Relaxed structures: In0.375Ga0.625As/In0.625Al0.1875Ga0.1875As on In0.375Al0.625As(001)

Each layer is strained to the substrate's lattice, and an alloy is one quasirandom cell.

Bulk In0.625Al0.1875Ga0.1875As, strained in its (001) plane (3 Al, 16 As, 3 Ga and 10 In atoms), relaxed in r2SCAN+rVV10:
32
Lattice="8.235 0 0 0 8.235 0 0 0 12.0476" pbc="T T T"
In 8.196 4.153 0.748
Ga 4.155 4.154 0.757
Al 4.15 8.206 0.764
In 8.192 8.196 0.751
As 2.162 4.13 2.167
As 2.161 8.224 2.168
As 6.068 4.215 2.285
As 6.06 8.133 2.287
In 2.146 2.061 3.766
In 6.109 2.058 3.764
In 2.13 6.176 3.767
Al 6.104 6.174 3.765
As 8.135 6.174 5.124
As 0.001 2.058 5.242
As 4.218 6.182 5.356
As 4.143 2.059 5.475
Ga 4.154 4.156 6.785
In 8.199 4.156 6.772
Al 4.148 8.202 6.79
In 8.195 8.194 6.776
As 2.162 4.129 8.192
As 2.16 8.225 8.193
As 6.071 4.212 8.309
As 6.062 8.135 8.311
In 2.143 2.061 9.789
In 6.107 2.058 9.79
In 2.124 6.176 9.788
Ga 6.099 6.173 9.791
As 8.133 6.174 11.151
As 8.234 2.058 11.265
As 4.208 6.182 11.38
As 4.138 2.059 11.495

A superlattice of the two layers (5 Al, 48 As, 19 Ga and 24 In atoms), relaxed in r2SCAN:
96
Lattice="8.235 0 0 0 8.235 0 0 0 35.4995" pbc="T T T"
Ga 8.222 4.179 0.643
Ga 4.132 4.171 0.692
Ga 4.132 8.171 0.713
In 8.221 8.177 0.695
As 2.052 4.232 2.028
As 6.186 4.208 2.062
As 2.162 8.116 2.155
As 6.072 8.134 2.19
In 2.095 2.095 3.553
In 6.142 2.094 3.599
Ga 2.092 6.131 3.588
Ga 6.147 6.13 3.594
As 0.003 6.166 4.924
As 4.118 6.064 5.039
As 0.014 2.049 5.089
As 4.105 2.165 5.203
In 0.004 4.151 6.594
Ga 4.115 4.152 6.603
In 0.004 8.184 6.599
In 4.115 8.195 6.598
As 2.161 4.135 8.085
As 6.076 4.133 8.081
As 2.059 8.227 8.201
As 6.177 8.227 8.196
Ga 2.092 2.099 9.51
Ga 6.144 2.098 9.509
Ga 2.091 6.144 9.504
Ga 6.144 6.144 9.504
As 0.002 6.073 10.811
As 4.117 2.062 10.949
As 0.001 2.175 10.854
As 4.115 6.173 10.905
Ga 4.114 4.147 12.305
Ga 0.003 4.155 12.318
In 0.005 8.217 12.303
Ga 4.115 8.203 12.306
As 2.075 4.194 13.7
As 6.16 4.205 13.683
As 6.07 8.149 13.76
As 2.167 8.159 13.777
In 6.119 2.081 15.209
Ga 2.11 6.156 15.187
Ga 6.124 6.156 15.183
In 2.121 2.081 15.257
As 8.232 6.174 16.481
As 8.215 2.058 16.713
As 4.118 6.161 16.673
As 4.146 2.071 16.903
Ga 4.129 4.177 18.176
In 8.207 4.186 18.182
Al 4.131 8.181 18.154
In 8.207 8.163 18.18
As 2.16 4.136 19.611
As 2.17 8.216 19.596
As 6.058 4.241 19.689
As 6.048 8.105 19.678
In 6.106 2.055 21.139
In 2.149 2.056 21.188
In 2.133 6.179 21.203
Al 6.099 6.176 21.19
As 8.131 6.177 22.545
As 8.223 2.056 22.642
As 4.221 6.185 22.784
As 4.156 2.059 22.88
Ga 4.156 4.153 24.201
In 8.196 4.151 24.184
Al 4.149 8.208 24.204
In 8.189 8.201 24.189
As 2.163 4.128 25.607
As 2.159 8.226 25.603
As 6.069 4.211 25.726
As 6.059 8.137 25.723
In 2.149 2.058 27.202
In 6.107 2.055 27.201
In 2.129 6.179 27.204
Ga 6.098 6.176 27.204
As 8.132 6.176 28.561
As 0 2.056 28.668
As 4.213 6.19 28.804
As 4.143 2.05 28.913
Ga 4.156 4.148 30.213
In 8.192 4.149 30.197
In 8.19 8.201 30.203
Al 4.156 8.21 30.253
As 2.158 4.126 31.606
As 2.144 8.227 31.636
As 6.07 4.202 31.741
As 6.084 8.146 31.773
In 2.118 2.074 33.221
In 2.109 6.163 33.21
Al 6.127 6.159 33.214
In 6.13 2.071 33.265
As 8.14 6.091 34.61
As 0.017 2.147 34.776
As 4.214 6.177 34.754
As 4.111 2.048 34.918
